Relaxed surfaces of InSi18As6 (P1)

Miller indices refer to the conventional cell with roughly a = 6.7 Å, b = 8.7 Å, c = 10.2 Å, alpha = 94.8°, beta = 70.9°, gamma = 75.0°. A slab's termination, or an adsorbate's site, needn't be the most stable one. Unless it was free, the lattice is the bulk crystal's, which may come from another functional.

A (001) slab (12 As, 2 In and 36 Si atoms), relaxed in r2SCAN with the first 27 atoms held:
50
Lattice="6.6732 0 0 2.2633 8.366 0 0 0 33.1591" pbc="T T F"
Si 7.768 4.158 11.54
Si 6.665 6.237 11.576
Si 4.431 5.943 12.274
Si 3.347 8.043 12.36
Si 4.436 1.48 13.034
Si 7.787 7.731 13.019
Si 1.078 3.273 13.73
Si 2.214 1.22 13.756
Si 5.495 3.086 14.393
As 4.506 5.24 14.561
Si 2.222 4.795 15.099
As 7.498 6.707 15.145
As 2.576 0.204 15.879
In 2.329 8.346 16.479
As 5.479 2.316 16.68
Si 2.17 4.017 17.35
Si 3.214 1.909 17.384
As 5.523 5.855 18.001
Si 6.649 3.76 18.203
Si 3.351 5.344 18.919
As 2.203 7.453 18.977
Si 3.297 0.933 19.555
Si 6.588 7.166 19.694
Si 6.612 2.71 20.316
Si 1.107 0.659 20.39
Si 4.385 2.396 21.05
Si 3.282 4.476 21.086
As 2.344 3.729 7.51
Si 5.549 5.858 7.714
Si 6.935 4.138 8.36
As 2.248 7.543 8.523
Si 3.415 5.444 8.721
As 3.313 0.939 9.196
Si 6.707 7.1 9.383
Si 1.122 0.542 10.143
Si 6.628 2.609 10.098
Si 4.398 2.341 10.832
Si 3.326 4.454 10.841
Si 7.739 4.111 21.887
Si 6.661 6.248 21.95
Si 3.368 8.017 22.501
Si 4.432 5.88 22.63
Si 4.346 1.505 23.123
Si 7.841 7.904 23.31
Si 2.195 1.087 23.955
As 1.17 3.243 24.175
Si 5.575 2.653 24.719
As 4.405 5.035 24.908
In 5.548 7.501 25.445
As 5.785 0.162 25.69

A (010) slab (24 As, 4 In and 72 Si atoms), relaxed in r2SCAN with the first 50 atoms held:
100
Lattice="10.216 0 0 4.2985 12.6352 0 0 0 30.792" pbc="T T F"
Si 5.818 0.34 11.614
Si 7.967 6.657 11.614
Si 7.987 4.299 11.788
Si 10.136 10.616 11.788
Si 10.123 3.532 12.436
Si 12.272 9.85 12.436
Si 10.255 1.17 12.534
Si 12.404 7.487 12.534
Si 2.251 0.362 12.888
Si 4.4 6.68 12.888
As 4.243 4.321 13.227
As 6.392 10.639 13.227
Si 6.517 3.626 13.502
Si 8.666 9.944 13.502
Si 6.498 1.274 13.665
Si 8.647 7.591 13.665
Si 8.643 0.471 14.124
Si 10.792 6.788 14.124
As 11.035 4.412 14.459
As 13.184 10.73 14.459
As 2.989 1.587 14.776
As 5.138 7.905 14.776
Si 5.051 0.58 15.396
Si 7.2 6.898 15.396
Si 7.149 4.557 15.582
Si 9.298 10.875 15.582
Si 9.342 3.862 16.056
Si 11.491 10.18 16.056
As 9.322 1.452 16.208
As 11.471 7.77 16.208
In 1.545 0.49 16.631
In 3.694 6.807 16.631
As 3.483 4.227 16.742
As 5.632 10.545 16.742
Si 5.751 3.839 17.354
Si 7.9 10.157 17.354
Si 5.752 1.491 17.478
Si 7.901 7.809 17.478
Si 7.902 0.702 18.011
Si 10.051 7.02 18.011
Si 10.171 4.667 18.129
Si 12.32 10.984 18.129
Si 2.171 4.001 18.693
Si 4.32 10.318 18.693
As 2.167 1.609 18.965
As 4.316 7.927 18.965
Si 4.423 0.824 19.305
Si 6.572 7.142 19.305
Si 6.495 4.785 19.368
Si 8.645 11.102 19.368
Si 5.803 9.544 7.454
As 8.26 4.196 7.71
Si 8.676 6.589 7.74
Si 4.476 1.611 7.799
As 10.714 10.44 7.763
Si 6.522 7.457 8.043
In 13.379 9.488 8.247
Si 6.109 0.084 8.357
As 2.657 6.804 8.429
As 0.625 0.561 8.459
In 10.4 3.127 8.641
Si 4.873 6.137 8.999
Si 2.946 0.264 9.078
Si 5.011 3.703 9.209
Si 7.175 10.491 9.18
Si 9.415 9.713 9.682
Si 7.289 3.36 9.757
Si 9.409 7.329 9.859
Si 7.434 1.022 9.982
Si 11.636 6.659 10.424
Si 9.592 0.235 10.472
As 1.448 4.25 10.719
As 3.614 10.492 10.736
Si 5.752 7.316 11.017
Si 3.688 3.404 11.115
Si 5.887 9.756 11.056
Si 3.601 1.066 11.167
Si 8.711 4.084 19.901
Si 10.857 10.364 19.862
Si 8.709 1.687 20.003
Si 10.893 7.991 19.951
Si 0.621 0.959 20.704
Si 2.797 7.21 20.704
Si 2.881 4.831 20.838
Si 5.031 11.215 20.751
Si 6.921 0.57 21.019
Si 7.208 10.378 21.109
Si 5.33 4.083 21.277
As 4.915 1.686 21.474
As 7.012 8.034 21.451
Si 9.341 7.613 21.674
Si 11.051 4.028 21.988
Si 8.996 5.236 22.01
Si 13.582 10.157 22.003
Si 11.508 11.144 22.081
As 0.69 1.923 22.808
As 3.294 8.042 22.808
Si 9.886 9.646 22.918
As 6.901 4.637 23.021
As 8.287 11.273 22.983

A (01-1) slab (12 As, 2 In and 36 Si atoms), relaxed in r2SCAN with the first 18 atoms held:
50
Lattice="6.6732 0 0 1.1196 11.578 0 0 0 27.734" pbc="T T F"
Si 3.325 10.078 11.533
As 3.352 5.534 11.75
Si 4.418 3.397 11.86
Si 5.581 10.516 12.066
As 6.706 3.822 12.506
Si 6.725 8.523 12.534
Si 1.2 1.765 12.991
As 2.335 8.712 13.207
Si 3.389 2.294 13.692
Si 4.478 0.232 14.042
As 5.328 7.395 14.078
Si 6.704 0.656 14.717
In 6.832 5.364 14.664
Si 2.261 10.189 15.089
As 2.669 5.729 15.19
Si 3.306 3.521 15.732
Si 4.494 10.594 15.729
Si 5.617 8.557 16.132
As 1.859 0.698 7.14
Si 1.897 5.811 7.511
In 4.638 10.509 7.932
Si 5.401 3.357 8.034
As 7.242 10.249 8.191
Si 3.946 5.17 8.353
Si 0.94 3.959 8.767
Si 1.297 7.906 8.84
Si 2.133 1.853 9.166
As 3.435 8.685 9.598
Si 4.419 2.147 9.796
Si 4.582 6.652 9.989
Si 5.576 0.027 10.254
Si 6.776 7.097 10.687
Si 1.19 5.023 10.812
Si 1.123 0.562 10.946
As 5.579 3.813 16.479
Si 1.19 8.925 16.725
Si 6.762 1.745 16.859
Si 2.192 6.849 17.202
Si 2.28 2.431 17.574
Si 4.414 7.245 17.75
Si 3.473 0.273 17.794
Si 5.427 5.238 18.396
As 5.706 0.607 18.709
Si 1.311 9.99 18.787
Si 0.869 6.066 19.022
Si 2.428 4.283 19.182
Si 5.016 8.744 19.368
As 3.574 10.642 19.617
Si 7.102 8.27 20.246
As 4.352 4.577 20.335

A (111) slab (12 As, 2 In and 36 Si atoms), relaxed in r2SCAN with the first 20 atoms held:
50
Lattice="9.4571 0 0 0.0188 10.2461 0 0 0 24.6497" pbc="T T F"
Si 0.167 5.051 10.261
As 2.534 5.159 10.443
In 6.297 7.117 10.714
As 8.951 7.313 10.766
Si 3.165 9.566 11.162
As 5.566 9.632 11.154
Si 0.056 1.469 11.529
Si 2.41 1.505 11.536
Si 8.738 3.66 11.947
Si 6.392 3.668 12.001
As 5.325 5.694 12.649
As 2.605 7.911 12.825
Si 0.226 8.091 12.918
Si 8.752 0 13.219
Si 6.393 0.04 13.319
Si 3.208 2.215 13.642
Si 5.586 2.221 13.669
As 2.436 4.461 13.752
Si 0.094 4.291 14.055
Si 6.536 6.586 14.47
As 5.577 0.289 7.24
As 0.65 6.74 7.227
Si 2.47 2.514 7.433
Si 3.402 0.467 7.923
Si 8.811 4.726 8.125
As 5.297 6.649 8.051
Si 0.306 2.513 8.271
Si 2.846 6.553 8.541
Si 6.453 4.717 8.565
Si 0.219 8.623 8.906
Si 2.535 8.84 9.053
Si 8.708 0.687 9.345
Si 6.34 0.832 9.34
Si 3.158 2.896 9.713
Si 5.561 2.995 9.887
Si 8.859 6.493 14.431
Si 5.646 8.745 14.945
Si 3.24 8.826 14.982
Si 0.151 0.882 15.284
Si 2.516 0.832 15.422
Si 6.561 3.12 15.704
As 8.914 3.056 15.961
In 3.36 4.816 16.216
Si 0.297 7.645 16.206
As 6.014 5.304 16.411
Si 8.439 9.513 16.422
Si 5.378 1.443 16.755
As 2.532 7.451 16.835
Si 6.219 9.504 17.117
Si 3.287 2.223 17.192

A (111) slab (24 As, 4 In and 72 Si atoms), relaxed in r2SCAN with the first 36 atoms held:
100
Lattice="10.2462 0 0 -0.0347 18.9142 0 0 0 25.2448" pbc="T T F"
Si 2.848 2.95 10.909
Si 2.831 12.407 10.909
As 2.961 0.583 11.091
As 2.943 10.04 11.091
As 5.109 3.627 11.414
In 4.908 6.281 11.363
As 5.091 13.084 11.414
In 4.891 15.738 11.363
As 7.421 7.017 11.803
Si 7.351 9.418 11.811
As 7.404 16.474 11.803
Si 7.334 18.875 11.811
Si 9.552 0.7 12.185
Si 9.512 3.054 12.177
Si 9.535 10.158 12.185
Si 9.495 12.511 12.177
Si 1.456 3.833 12.596
Si 1.459 6.18 12.649
Si 1.438 13.29 12.596
Si 1.441 15.637 12.649
As 3.484 7.251 13.297
As 3.466 16.708 13.297
As 5.712 0.518 13.473
As 5.695 9.975 13.473
Si 5.888 2.897 13.567
Si 5.87 12.354 13.567
Si 8.042 3.813 13.868
Si 8.025 13.27 13.868
Si 8.077 6.172 13.967
Si 8.06 15.629 13.967
Si 0.01 6.983 14.318
Si 0 9.361 14.29
Si -0.007 16.44 14.318
Si -0.017 18.818 14.29
As 2.262 0.68 14.4
As 2.245 10.137 14.4
As 5.512 3.811 7.766
As 5.495 13.268 7.766
Si 3.875 2.223 7.911
Si 3.858 11.68 7.911
As 8.02 6.919 7.978
As 8.003 16.377 7.978
Si 0.206 0.591 8.118
Si 0.189 10.048 8.118
Si 8.39 9.094 8.593
Si 8.372 18.552 8.593
As 4.442 7.156 8.749
As 4.425 16.613 8.749
Si 2.204 3.706 8.763
Si 2.187 13.164 8.763
Si 0.093 2.754 8.916
Si 0.076 12.211 8.916
Si 4.298 0.152 9.179
Si 2.435 6.035 9.204
Si 4.28 9.609 9.179
Si 2.417 15.492 9.204
Si 6.608 2.965 9.629
Si 6.591 12.422 9.629
Si 6.581 0.625 9.691
Si 6.563 10.082 9.691
Si 8.875 6.246 9.994
Si 8.858 15.703 9.994
Si 8.724 3.888 10.113
Si 8.707 13.345 10.113
Si 0.695 9.413 10.382
Si 0.678 18.87 10.382
Si 0.79 7.017 10.534
Si 0.772 16.474 10.534
Si 2.062 3.038 14.756
Si 2.045 12.495 14.756
Si 4.31 3.732 15.147
Si 4.293 13.189 15.147
Si 4.268 6.081 15.199
Si 4.251 15.538 15.199
Si 6.435 6.978 15.515
Si 6.682 9.319 15.531
Si 6.418 16.435 15.515
Si 6.665 18.776 15.531
Si 8.902 0.398 16.107
Si 8.781 2.917 16.064
Si 8.885 9.855 16.107
Si 8.764 12.374 16.064
Si 0.694 6.264 16.431
Si 0.676 15.721 16.431
As 0.73 3.803 16.623
In 3.286 9.187 16.569
As 0.713 13.26 16.623
In 3.269 18.644 16.569
Si 5.741 2.984 16.829
Si 5.724 12.441 16.829
Si 7.841 6.169 17.14
As 2.982 6.631 17.145
Si 7.823 15.626 17.14
As 2.965 16.088 17.145
As 5.584 0.72 17.484
As 5.567 10.177 17.484
Si 9.443 7.75 17.641
Si 9.426 17.207 17.641
Si 7.574 3.926 17.883
Si 7.557 13.383 17.883

A (101) slab (12 As, 2 In and 36 Si atoms), relaxed in r2SCAN with the first 18 atoms held:
50
Lattice="8.6668 0 0 -2.5842 9.9149 0 0 0 26.6879" pbc="T T F"
As 3.43 0.252 11.466
Si 3.498 4.696 11.56
Si 6.188 8.361 11.836
Si -0.03 3.018 12.011
Si 5.252 1.404 12.553
As 2.612 6.558 12.751
As -0.69 5.139 12.903
Si -0.891 9.642 13.041
Si 4.329 3.416 13.348
Si 4.425 7.953 13.34
Si 0.837 1.76 13.807
Si 6.089 0.026 14.275
Si 6.156 4.548 14.311
As 0.17 8.206 14.664
Si 2.572 2.948 14.881
As 5.409 6.689 15.136
Si 7.785 1.27 15.34
As 1.508 4.99 15.471
Si 4.017 2.385 7.893
Si 3.132 4.61 8.086
Si 4.577 6.384 8.148
As 0.66 0.754 8.446
Si -0.517 2.855 8.373
Si 0.866 4.691 8.725
As 3.631 8.559 8.676
Si 5.948 2.991 9.166
As -0.182 6.778 9.199
Si 2.582 1.655 9.649
Si 5.268 5.098 10.003
Si 5.244 9.649 10.06
In 1.895 7.816 10.516
Si 1.718 3.551 10.618
Si 6.909 1.73 10.937
Si 7.014 6.272 11.021
Si 1.764 9.627 15.813
Si 7.014 3.375 16.229
Si -1.542 7.898 16.251
Si 3.449 1.693 16.696
In 3.372 6.133 16.837
Si 6.084 9.832 17.066
Si 0.157 4.394 17.415
Si 5.115 3.095 17.568
As 2.331 8.419 17.8
Si -0.69 6.729 18.118
Si 1.792 0.941 18.198
Si 4.639 8.698 18.553
Si 5.693 6.644 18.677
As 4.27 4.754 18.972
As 0.96 2.998 19.199
Si 0.338 8.735 19.297

A (001) slab (24 As, 4 In and 72 Si atoms), relaxed in r2SCAN with the first 54 atoms held:
100
Lattice="6.6732 0 0 -2.1466 16.732 0 0 0 33.3595" pbc="T T F"
Si 1.095 4.158 11.74
Si 3.358 12.524 11.74
Si -0.008 6.237 11.777
Si 2.255 14.603 11.777
Si 4.431 5.943 12.475
Si 0.021 14.309 12.475
Si 3.347 8.043 12.56
Si -1.063 16.409 12.56
Si 4.436 1.48 13.235
Si 1.114 7.731 13.219
Si 0.026 9.846 13.235
Si 3.377 16.097 13.219
Si 1.078 3.273 13.93
Si 3.342 11.639 13.93
Si 2.214 1.22 13.957
Si 4.477 9.586 13.957
Si 5.495 3.086 14.593
Si 1.086 11.452 14.593
As 4.506 5.24 14.761
As 0.096 13.606 14.761
Si 2.222 4.795 15.3
As 0.825 6.707 15.345
Si 4.486 13.161 15.3
As 3.088 15.073 15.345
As 2.576 0.204 16.079
As 4.84 8.57 16.079
In 2.329 8.346 16.68
In -2.081 16.712 16.68
As 5.479 2.316 16.88
As 1.069 10.682 16.88
Si 3.214 1.909 17.584
Si 2.17 4.017 17.55
Si -1.196 10.275 17.584
Si 4.434 12.383 17.55
As 5.523 5.855 18.202
As 1.113 14.221 18.202
Si -0.024 3.76 18.403
Si 2.239 12.126 18.403
Si 3.351 5.344 19.119
Si -1.059 13.71 19.119
As 2.203 7.453 19.177
As 4.467 15.819 19.177
Si 3.297 0.933 19.755
Si -1.113 9.299 19.755
Si -0.085 7.166 19.895
Si 2.179 15.532 19.895
Si -0.061 2.71 20.516
Si 2.202 11.076 20.516
Si 1.107 0.659 20.59
Si 3.371 9.025 20.59
Si 4.385 2.396 21.25
Si 3.282 4.476 21.286
Si -0.024 10.762 21.25
Si -1.128 12.842 21.286
As 2.054 4.263 7.107
In 4.205 2.711 7.54
As 4.622 12.144 7.645
Si 5.51 5.843 7.942
Si 1.155 14.211 7.917
Si -0.062 3.781 8.22
Si 2.553 12.486 8.534
As 2.175 7.589 8.721
As 4.541 15.925 8.704
Si 3.295 5.473 8.829
Si -0.992 13.81 8.911
As -1.116 9.293 9.406
As 3.372 0.865 9.542
Si -0.042 7.124 9.61
Si 2.344 15.429 9.57
Si 0.019 2.664 10.281
Si 3.364 8.909 10.346
Si 2.21 10.979 10.287
Si 1.09 0.556 10.356
Si 3.3 4.484 10.983
Si -0.021 10.705 11.026
Si -1.087 12.826 11.032
Si 4.463 2.396 11.063
Si 1.032 4.21 22.017
Si 3.303 12.553 21.984
Si 2.252 14.637 22.033
Si -0.007 6.355 22.106
Si 4.396 6.015 22.678
Si 0.008 14.395 22.683
Si -1.003 16.54 22.744
Si 3.371 8.156 22.767
Si -0.154 9.881 23.43
Si 4.333 1.347 23.51
Si 3.499 16.004 23.467
Si 1.173 7.904 23.566
Si 0.75 11.954 24.095
Si 5.562 3.216 24.181
As 1.213 3.34 24.259
As 3.165 11.956 24.314
Si 4.435 9.416 24.438
Si 2.16 1.088 24.452
As 4.178 5.011 24.838
As -0.223 13.952 25.022
As 3.956 14.299 25.254
In 5.6 7.238 25.565
As 1.487 7.251 25.775

A (101) slab (12 As, 2 In and 36 Si atoms), relaxed in r2SCAN with the first 19 atoms held:
50
Lattice="8.6668 0 0 -2.5842 9.9149 0 0 0 26.2377" pbc="T T F"
As 3.43 0.252 11.007
Si 3.498 4.696 11.101
Si 6.188 8.361 11.377
Si -0.03 3.018 11.552
Si 5.252 1.404 12.094
As 2.612 6.558 12.292
As -0.69 5.139 12.444
Si -0.891 9.642 12.582
Si 4.329 3.416 12.889
Si 4.425 7.953 12.88
Si 0.837 1.76 13.348
Si 6.089 0.026 13.816
Si 6.156 4.548 13.852
As 0.17 8.206 14.205
Si 2.572 2.948 14.422
As 5.409 6.689 14.677
Si 7.785 1.27 14.881
As 1.508 4.99 15.012
Si 1.713 9.636 15.342
Si 4.713 1.25 7.583
Si 3.611 6.16 7.586
As 0.714 0.872 8.008
Si -0.229 3.105 8.036
Si 1.24 4.95 8.284
As 3.498 8.83 8.295
Si 6.086 2.993 8.653
As -0.203 6.794 8.788
Si 2.784 1.581 9.126
Si 5.059 5.121 9.366
Si 5.277 9.767 9.646
Si 1.78 3.506 10.093
In 1.824 7.852 10.133
Si 6.926 1.81 10.523
Si 6.896 6.219 10.498
Si 6.965 3.359 15.719
Si -1.544 7.853 15.773
Si 3.471 1.717 16.266
In 3.409 6.038 16.469
Si 6.106 9.802 16.509
Si 0.036 4.455 16.893
Si 5.313 2.888 17.34
As 2.375 8.405 17.28
Si 1.824 0.775 17.716
Si -0.799 6.751 17.709
Si 4.548 9.078 18.146
Si 7.039 1.493 18.325
As 4.43 4.83 18.572
As 0.425 2.669 18.694
Si 0.422 8.616 18.844
Si 5.791 6.806 18.944

A (10-1) slab (18 As, 3 In and 54 Si atoms), relaxed in r2SCAN with the first 46 atoms held:
75
Lattice="8.6668 0 0 0.9011 13.8564 0 0 0 30.6894" pbc="T T F"
Si 4.34 1.869 11.378
As 8.819 3.267 11.591
Si 7.785 12.861 11.722
Si 2.555 0.41 11.922
Si 1.694 10.112 12.059
Si 6.089 11.348 12.351
In 4.325 7.15 12.618
Si 8.772 8.458 12.656
Si 6.998 4.255 12.755
As 2.349 5.49 12.886
Si 0.811 1.511 13.079
Si 5.171 2.884 13.329
Si 4.298 12.571 13.313
Si 7.768 0.004 13.675
Si 7.009 9.615 13.7
As 2.754 10.91 14.073
Si 0.869 6.803 14.187
Si 3.414 4.039 14.44
Si 7.768 5.348 14.698
As 5.197 8.458 14.678
Si 6.094 1.265 14.763
Si 1.679 2.544 15.013
Si 1.026 12.237 15.048
As 5.173 13.631 15.299
As 7.994 10.644 15.64
Si 6.082 6.554 15.799
As 1.895 7.952 16.012
Si 8.627 3.689 16.143
Si 4.298 5.095 16.343
Si 2.535 0.941 16.48
Si 6.93 2.177 16.772
In 6.067 11.835 17.039
Si 1.848 13.143 17.076
Si 8.741 8.94 17.176
As 4.092 10.175 17.307
Si 2.554 6.196 17.5
Si 5.139 3.4 17.734
Si 6.914 7.569 17.75
Si 7.85 0.443 18.12
Si 0.844 4.689 18.096
As 3.596 1.739 18.494
Si 2.612 11.488 18.608
Si 5.156 8.724 18.861
Si 0.844 10.033 19.119
As 6.939 13.143 19.099
Si 7.836 5.95 19.184
As 8.357 12.745 7.391
As 0.463 0.564 8.416
Si 4.297 11.792 8.743
Si 6.423 12.812 8.843
Si 6.711 9.093 9.112
Si 8.049 11.075 9.121
Si 2.711 13.094 9.971
Si 7.935 1.581 10.139
Si 5.895 0.656 10.33
Si 5.061 10.288 10.415
Si 0.911 11.768 10.705
As 3.253 8.812 10.816
Si 7.39 7.777 10.908
As 6.159 5.804 11.077
Si 1.772 3.018 19.498
Si 3.393 7.271 19.453
As 5.924 4.464 19.655
Si 7.49 10.944 19.764
As 0.348 1.166 20.113
Si 1.923 8.643 20.706
Si 4.141 5.518 20.863
Si 5.695 9.901 20.884
Si 8.861 7.167 21.054
In 7.33 2.831 21.172
Si 6.74 7.915 21.482
Si 2.551 3.845 21.595
Si 0.58 5.09 21.914
As 5.579 6.267 22.708
As 7.336 4.498 23.2

A (210) slab (24 As, 4 In and 72 Si atoms), relaxed in r2SCAN with the first 35 atoms held:
100
Lattice="10.216 0 0 3.5771 16.4855 0 0 0 26.8383" pbc="T T F"
As 2.024 0.579 12.261
Si 8.73 1.708 12.503
Si 4.973 2.843 12.535
Si 1.38 4.236 12.515
Si 10.943 8.029 12.501
Si 10.105 11.832 12.517
As 6.423 12.883 12.506
Si 13.054 14.374 12.53
As 9.483 15.644 12.488
Si 7.921 5.481 12.554
As 7.057 9.159 12.574
As 3.633 10.394 12.586
As 4.393 6.893 12.904
Si 8.75 7.6 13.225
Si 10.177 0.024 13.306
Si 6.586 1.301 13.334
Si 9.411 3.814 13.305
Si 5.705 4.961 13.255
Si 2.125 6.307 13.331
Si 11.575 10.164 13.298
Si 7.969 11.234 13.323
Si 4.167 12.593 13.311
Si 2.761 2.541 13.364
Si 10.903 13.892 13.351
In 7.045 15.283 13.475
As 4.887 9.023 15.414
As 8.769 7.602 15.64
Si 9.391 3.791 15.67
As 5.709 4.841 15.659
Si 2.124 6.333 15.682
Si 11.594 10.152 15.656
Si 7.837 11.288 15.688
Si 4.243 12.68 15.668
Si 10.784 13.925 15.706
Si 3.59 16.473 15.653
In 12.97 14.11 7.552
As 3.623 4.328 9.105
As 6.717 7.119 9.072
As 2.832 8.524 9.086
As 4.394 0.678 9.226
Si 5.74 10.816 9.151
Si 8.604 13.488 9.312
As 5.049 14.722 9.297
Si 11.726 15.909 9.369
Si 12.355 12.224 9.463
Si 10.297 5.782 9.626
As 0.997 1.713 9.816
Si 7.3 3.307 9.796
Si 9.411 9.662 9.925
Si 6.433 12.883 10.015
Si 9.455 15.566 10.032
Si 8.847 1.573 10.122
Si 11.004 7.97 10.122
Si 7.149 9.199 10.125
Si 3.614 10.517 10.129
Si 10.104 11.875 10.12
Si 5.041 2.715 10.168
Si 1.535 4.014 10.183
Si 8.049 5.499 10.184
In 4.352 6.642 10.225
Si 13.177 14.284 10.276
As 6.366 1.113 15.725
As 2.898 2.29 15.725
As 7.239 15.364 16.088
Si 3.456 4.5 16.4
Si 12.275 12.254 16.446
Si 11.617 16.024 16.406
Si 0.639 2.117 16.455
Si 7.248 3.194 16.483
Si 10.201 5.86 16.495
Si 2.811 8.474 16.496
Si 9.443 9.748 16.456
Si 5.634 10.984 16.512
Si 8.584 13.414 16.466
Si 4.968 14.75 16.524
In 6.245 7.218 16.781
Si 0.663 2.224 18.808
Si 3.477 4.542 18.757
Si 12.504 12.166 18.825
As 11.508 16.035 18.808
Si 7.309 3.123 18.857
Si 10.247 5.794 18.863
Si 4.475 6.66 18.942
Si 3.065 8.538 18.899
As 9.348 9.599 18.858
As 5.859 10.857 18.869
Si 10.219 11.793 18.904
As 8.717 13.554 18.869
Si 5.233 14.75 18.937
Si 13.163 14.409 18.979
Si 11.052 7.98 19.069
Si 2.256 0.541 19.196
Si 7.97 5.345 19.218
Si 5.002 2.842 19.258
As 6.684 7.189 19.542
As 4.473 0.688 19.72
Si 8.826 1.553 19.838
Si 6.561 12.95 19.787
Si 1.432 4.188 19.897
Si 3.717 10.595 19.913

A (102) slab (18 As, 3 In and 54 Si atoms), relaxed in r2SCAN with the first 29 atoms held:
75
Lattice="8.6668 0 0 -4.3269 13.2643 0 0 0 28.0951" pbc="T T F"
Si 0.83 0.896 11.447
Si 4.414 2.577 11.689
As -0.897 8.874 11.788
Si 2.6 10.495 12.042
Si 2.682 6.043 12.415
Si -2.613 12.242 12.474
Si 5.184 0.618 12.752
As -0.235 2.428 12.921
Si 6.034 7.676 12.937
Si 0.925 9.388 13.287
As 3.667 4.088 13.416
Si 4.31 11.068 13.558
As -1.572 5.65 13.704
Si -0.829 12.763 13.941
Si 6.951 1.107 14.214
Si 1.762 7.366 14.168
In 1.741 2.671 14.585
Si 5.177 9.118 14.562
Si 0.003 10.797 14.928
Si 5.366 4.655 15.017
As 3.65 12.53 15.336
Si -0.029 6.385 15.377
Si 3.459 7.971 15.69
As 2.612 0.592 15.862
Si 6.188 2.614 15.893
Si -1.755 9.669 16.066
Si 1.83 11.351 16.307
As 0.846 4.383 16.407
Si 4.342 6.004 16.661
As 1.193 0.621 7.233
Si 3.757 4.654 7.959
Si 0.341 2.662 8.117
As -1.9 6.626 8.088
Si 4.71 2.562 8.226
Si 3.997 12.146 8.445
Si 3.294 0.723 8.574
As 2.087 8.666 8.57
Si 1.9 10.981 8.555
Si 6.909 2.354 9.058
As 5.312 10.173 9.076
Si 1.913 3.967 9.283
Si 5.291 5.6 9.531
Si -0.018 12.022 9.478
In -0.007 7.352 9.674
Si 7.683 0.364 10.062
Si 2.559 2.027 10.372
Si 3.587 9.117 10.359
Si -1.76 10.89 10.714
As 6.319 3.811 10.873
As 0.913 5.235 11.042
Si 1.652 12.444 11.108
Si 4.45 7.077 11.246
Si 4.368 1.614 17.075
Si -0.801 7.789 17.124
Si 2.651 9.363 17.389
Si -0.916 3.134 17.565
As -2.824 11.142 17.696
Si 2.678 4.881 17.857
As 1.051 12.913 17.996
Si 6.171 6.533 18.152
As 0.172 1.179 18.427
Si 1 8.272 18.652
Si 3.37 2.901 18.853
Si 4.439 9.662 18.918
In -0.653 11.205 19.109
Si 6.888 4.548 19.203
Si 1.715 6.197 19.58
Si 7.02 0.133 19.67
Si 2.872 11.081 19.841
As 5.48 7.829 20.051
Si 1.432 2.31 20.151
Si 0.361 4.411 20.213
Si 3.935 6.044 20.207
Si 4.899 3.966 20.343
As 0.961 9.81 20.581

A (11-1) slab (18 As, 3 In and 54 Si atoms), relaxed in r2SCAN with the first 28 atoms held:
75
Lattice="9.4571 0 0 3.2525 12.4223 0 0 0 27.6171" pbc="T T F"
Si 8.752 10.385 11.397
Si 6.393 10.492 11.409
Si 6.284 0.16 11.729
Si 8.647 0.238 11.689
Si 2.374 2.363 12.088
Si 9.485 2.413 12.107
As 5.529 4.332 12.232
Si 3.186 4.519 12.525
As 8.932 6.839 12.829
In 6.278 6.702 12.977
Si 9.664 9.104 13.157
As 2.586 8.937 13.271
Si 3.248 11.233 13.372
Si 5.615 11.181 13.527
Si 3.149 0.962 13.824
Si 5.503 0.985 13.796
Si 6.301 3.177 14.161
Si 8.679 3.204 14.169
Si 9.606 5.328 14.586
As 2.515 5.54 14.576
As 5.306 7.738 15.143
Si 6.517 9.764 15.215
Si 8.868 9.777 15.284
Si 9.491 12.048 15.547
As 11.892 12.072 15.485
Si 2.388 1.761 15.916
Si 9.486 1.867 15.928
Si 5.535 4.036 16.208
Si 8.709 10.654 7.284
Si 3.302 7.872 7.554
As 8.547 0.44 7.739
As 2.715 3.238 8.041
Si 6.589 10.501 8.202
Si 6.296 0.067 8.423
Si 5.41 8.467 8.388
As 5.761 4.784 8.518
In 9.642 2.737 8.634
Si 6.891 6.725 8.581
Si 3.538 5.594 8.69
Si 9.135 7.174 8.759
Si 11.873 9.409 9.221
Si 9.486 9.492 9.273
Si 3.199 11.663 9.633
Si 5.564 11.954 9.669
Si 3.181 1.746 9.93
As 5.611 1.699 9.982
As 8.447 3.972 10.598
Si 9.713 5.993 10.684
Si 2.603 5.999 10.823
As 5.521 8.338 10.932
Si 3.144 8.279 11.105
Si 3.169 3.974 16.275
Si 8.722 6.173 16.571
Si 6.351 6.234 16.698
As 2.422 8.174 16.872
Si 9.542 8.312 17.026
As 5.843 10.631 17.358
Si 3.303 0.528 17.738
In 3.137 10.565 17.665
As 5.71 0.273 17.795
Si 6.365 2.579 17.894
Si 8.717 2.653 18.025
Si 9.514 4.85 18.324
Si 2.41 4.916 18.325
Si 5.145 7.037 18.729
Si 6.608 8.808 18.654
Si 2.841 7.139 19.002
Si 0.358 1.006 19.267
As 8.779 8.485 19.347
Si 3.394 3.125 19.386
Si 6.518 5.47 19.637
As 11.775 11.693 19.843
Si 2.607 1.016 19.937
As 5.666 3.294 20.081
Si 8.659 6.122 20.159
